Relaxed structures: P-3m1 La2O3(0001) on Fm-3m HfO2(110)

5 cells of La2O3(0001) on 4 of HfO2(110), with [1-100] along [1-10]; the film is strained by +4.8% and +2.7% in the plane and −5.1% along its normal. The learned potential PET-MAD placed the film on the substrate, for up to three pairs of terminations. DFT then relaxed up to 6 Å on each side of the interface, with the rest of the substrate held and the rest of the film rigid, and the same atoms of each slab alone.

The interface (44 Hf, 30 La and 133 O atoms), relaxed in r2SCAN+rVV10:
207
Lattice="-7.1247 0 0 -3.5624 -10.0759 0 0 0 50.4" pbc="T T F"
O -8.905 -8.864 7.5
O -5.343 -8.864 7.5
O -8.905 -6.252 7.497
O -5.343 -6.252 7.497
O -5.343 -3.826 7.5
O -1.781 -3.826 7.5
O -5.343 -1.214 7.497
O -1.781 -1.214 7.497
Hf -7.124 -5.042 7.755
Hf -3.561 -5.042 7.755
Hf -7.124 -0.004 7.755
Hf -3.561 -0.004 7.755
Hf -8.904 -7.559 9.152
Hf -5.342 -7.559 9.152
Hf -5.342 -2.521 9.152
Hf -1.779 -2.521 9.152
O -7.124 -8.814 9.325
O -3.561 -8.814 9.325
O -7.123 -6.313 9.323
O -3.56 -6.313 9.323
O -7.124 -3.776 9.325
O -3.561 -3.776 9.325
O -7.123 -1.275 9.323
O -3.56 -1.275 9.323
O -8.905 -8.813 11.105
O -5.343 -8.813 11.105
O -8.905 -6.293 11.104
O -5.343 -6.293 11.104
O -5.343 -3.775 11.105
O -1.78 -3.775 11.105
O -5.343 -1.255 11.104
O -1.781 -1.255 11.104
Hf -7.125 -5.038 11.176
Hf -3.563 -5.038 11.176
Hf -3.563 0 11.176
Hf -0.001 0 11.176
O -7.125 -8.816 12.89
O -3.562 -8.816 12.89
Hf -8.906 -7.557 12.89
Hf -5.343 -7.557 12.89
O -7.125 -6.297 12.89
O -3.562 -6.297 12.89
O -7.125 -3.779 12.89
O -3.562 -3.779 12.89
Hf -5.343 -2.519 12.89
Hf -1.781 -2.519 12.89
O -7.125 -1.259 12.89
O -3.562 -1.259 12.89
O -8.906 -8.816 14.671
O -5.343 -8.816 14.671
O -8.906 -6.297 14.671
O -5.343 -6.297 14.671
Hf -7.125 -5.038 14.671
Hf -3.562 -5.038 14.671
O -5.343 -3.779 14.671
O -1.781 -3.779 14.671
O -5.343 -1.259 14.671
O -1.781 -1.259 14.671
Hf -3.562 0 14.671
Hf 0 0 14.671
O -7.125 -8.816 16.453
O -3.562 -8.816 16.453
Hf -8.906 -7.557 16.453
Hf -5.343 -7.557 16.453
O -7.125 -6.297 16.453
O -3.562 -6.297 16.453
O -7.125 -3.779 16.453
O -3.562 -3.779 16.453
Hf -5.343 -2.519 16.453
Hf -1.781 -2.519 16.453
O -7.125 -1.259 16.453
O -3.562 -1.259 16.453
O -8.906 -8.816 18.234
O -5.343 -8.816 18.234
O -8.906 -6.297 18.234
O -5.343 -6.297 18.234
Hf -7.125 -5.038 18.234
Hf -3.562 -5.038 18.234
O -5.343 -3.779 18.234
O -1.781 -3.779 18.234
O -5.343 -1.259 18.234
O -1.781 -1.259 18.234
Hf -3.562 0 18.234
Hf 0 0 18.234
O -7.125 -8.816 20.015
O -3.562 -8.816 20.015
Hf -8.906 -7.557 20.015
Hf -5.343 -7.557 20.015
O -7.125 -6.297 20.015
O -3.562 -6.297 20.015
O -7.125 -3.779 20.015
O -3.562 -3.779 20.015
Hf -5.343 -2.519 20.015
Hf -1.781 -2.519 20.015
O -7.125 -1.259 20.015
O -3.562 -1.259 20.015
Hf -7.167 -10.024 21.748
O -1.748 -3.667 21.726
O -5.316 -1.086 21.681
Hf -10.63 -10.051 21.764
O -8.915 -8.651 21.834
O -5.337 -8.695 21.815
O -8.938 -6.165 21.833
O -5.332 -6.156 21.774
Hf -7.144 -5.066 21.794
Hf -3.562 -5.051 21.827
O -1.803 -1.131 21.832
O -5.387 -3.651 21.932
Hf -1.793 -2.475 23.437
O -7.024 -1.424 23.448
O -7.125 -6.471 23.526
O -7.17 -8.966 23.586
O -3.522 -8.961 23.609
O -3.637 -1.42 23.561
Hf -5.377 -7.692 23.703
O -3.61 -6.49 23.663
O -3.342 -3.938 23.67
Hf -8.903 -7.615 23.77
O -7.383 -3.916 23.752
Hf -5.328 -2.621 23.76
Hf -7.088 -0.148 25.229
Hf -7.035 -5.164 25.3
O -5.337 -3.951 25.295
O -1.655 -1.492 25.274
Hf -3.575 -0.185 25.254
O -5.376 -8.988 25.351
Hf -3.676 -5.228 25.416
O -8.849 -8.885 25.51
O -5.507 -6.468 25.465
O -8.872 -6.107 25.483
O -5.396 -1.352 25.466
O -2.951 -3.683 26.526
O -7.325 -4.251 27.104
O -3.346 -0.476 27.221
O -0.226 -0.011 27.238
O -3.956 -5.904 27.375
La -1.64 -2.116 27.61
La -5.192 -8.013 27.723
La -5.044 -3.631 27.954
La -8.804 -9.592 28.211
La -8.909 -5.775 28.169
O -7.445 -7.547 28.258
O -3.089 -7.87 29.18
O -2.728 -3.485 29.349
O -5.817 -1.778 29.255
O -5.874 -5.141 29.632
O -5.975 -9.518 29.799
La -3.87 -9.536 30.931
La -7.17 -7.616 30.869
La -3.844 -5.475 30.94
La -7.186 -3.547 30.932
La -3.651 -1.484 30.911
O -8.515 -5.574 31.303
O -8.517 -9.556 31.394
O -1.321 -1.569 31.539
O -4.932 -7.488 31.603
O -4.884 -3.455 31.639
O -3.709 -9.557 33.322
O -7.271 -7.542 33.322
O -3.709 -5.527 33.322
O -7.271 -3.512 33.322
O -3.709 -1.497 33.322
La -8.481 -9.556 33.917
La -4.919 -7.541 33.917
La -8.481 -5.526 33.917
La -4.919 -3.51 33.917
La -1.356 -1.495 33.917
O -6.088 -9.561 35.32
O -9.65 -7.546 35.32
O -6.088 -5.531 35.32
O -2.525 -3.516 35.32
O -6.088 -1.501 35.32
La -3.69 -9.554 36.721
La -7.253 -7.539 36.721
La -3.69 -5.524 36.721
La -7.252 -3.509 36.721
La -3.69 -1.494 36.721
O -8.465 -9.556 37.319
O -4.903 -7.541 37.319
O -8.465 -5.526 37.319
O -4.903 -3.511 37.319
O -1.34 -1.496 37.319
O -3.692 -9.559 39.083
O -7.254 -7.543 39.083
O -3.692 -5.528 39.083
O -7.254 -3.513 39.083
O -3.692 -1.498 39.083
La -8.452 -9.555 39.695
La -4.89 -7.54 39.695
La -8.452 -5.524 39.695
La -4.89 -3.509 39.695
La -1.327 -1.494 39.695
O -6.101 -9.569 41.073
O -9.664 -7.554 41.073
O -6.101 -5.538 41.073
O -2.539 -3.523 41.073
O -6.101 -1.508 41.073
La -3.546 -9.538 42.534
La -7.109 -7.523 42.534
La -3.546 -5.508 42.534
La -7.109 -3.493 42.534
La -3.546 -1.477 42.534
O -8.38 -9.553 43.064
O -4.818 -7.538 43.064
O -8.38 -5.523 43.064
O -4.818 -3.508 43.064
O -1.256 -1.493 43.064

The strained slab of P-3m1 La2O3(0001) alone (30 La and 45 O atoms), relaxed in r2SCAN+rVV10:
75
Lattice="-7.1247 0 0 -3.5624 -10.0759 0 0 0 30.24" pbc="T T F"
O -3.762 -5.396 7.266
O -3.819 -9.479 7.454
O -3.82 -1.313 7.457
O -7.449 -7.404 7.989
La -4.924 -7.343 8.045
La -4.924 -3.45 8.045
O -7.449 -3.389 7.983
La -8.665 -9.522 8.089
La -1.538 -1.27 8.087
La -8.73 -5.395 8.181
O -2.966 -7.339 9.426
O -2.963 -3.455 9.426
O -5.754 -5.396 9.5
O -6.018 -9.591 9.572
O -6.022 -1.203 9.571
La -3.771 -9.436 10.922
La -7.224 -7.438 10.871
La -3.793 -5.397 10.938
La -7.224 -3.354 10.871
La -3.77 -1.356 10.922
O -8.432 -5.396 11.323
O -8.49 -9.352 11.487
O -1.366 -1.442 11.489
O -4.994 -7.451 11.578
O -4.993 -3.341 11.577
O -3.732 -9.428 13.308
O -7.294 -7.412 13.308
O -3.732 -5.397 13.308
O -7.294 -3.382 13.308
O -3.732 -1.367 13.308
La -8.504 -9.426 13.903
La -4.941 -7.411 13.903
La -8.504 -5.396 13.903
La -4.941 -3.381 13.903
La -1.379 -1.365 13.903
O -6.11 -9.432 15.306
O -9.673 -7.416 15.306
O -6.11 -5.401 15.306
O -2.548 -3.386 15.306
O -6.11 -1.371 15.306
La -3.713 -9.425 16.707
La -7.275 -7.41 16.707
La -3.713 -5.394 16.707
La -7.275 -3.379 16.707
La -3.713 -1.364 16.707
O -8.488 -9.427 17.305
O -4.925 -7.412 17.305
O -8.488 -5.396 17.305
O -4.925 -3.381 17.305
O -1.363 -1.366 17.305
O -3.714 -9.429 19.069
O -7.277 -7.414 19.069
O -3.714 -5.398 19.069
O -7.277 -3.383 19.069
O -3.714 -1.368 19.069
La -8.475 -9.425 19.681
La -4.912 -7.41 19.681
La -8.475 -5.395 19.681
La -4.912 -3.38 19.681
La -1.35 -1.365 19.681
O -6.124 -9.439 21.059
O -9.686 -7.424 21.059
O -6.124 -5.409 21.059
O -2.562 -3.394 21.059
O -6.124 -1.378 21.059
La -3.569 -9.408 22.52
La -7.131 -7.393 22.52
La -3.569 -5.378 22.52
La -7.131 -3.363 22.52
La -3.569 -1.348 22.52
O -8.403 -9.424 23.05
O -4.841 -7.408 23.05
O -8.403 -5.393 23.05
O -4.841 -3.378 23.05
O -1.278 -1.363 23.05
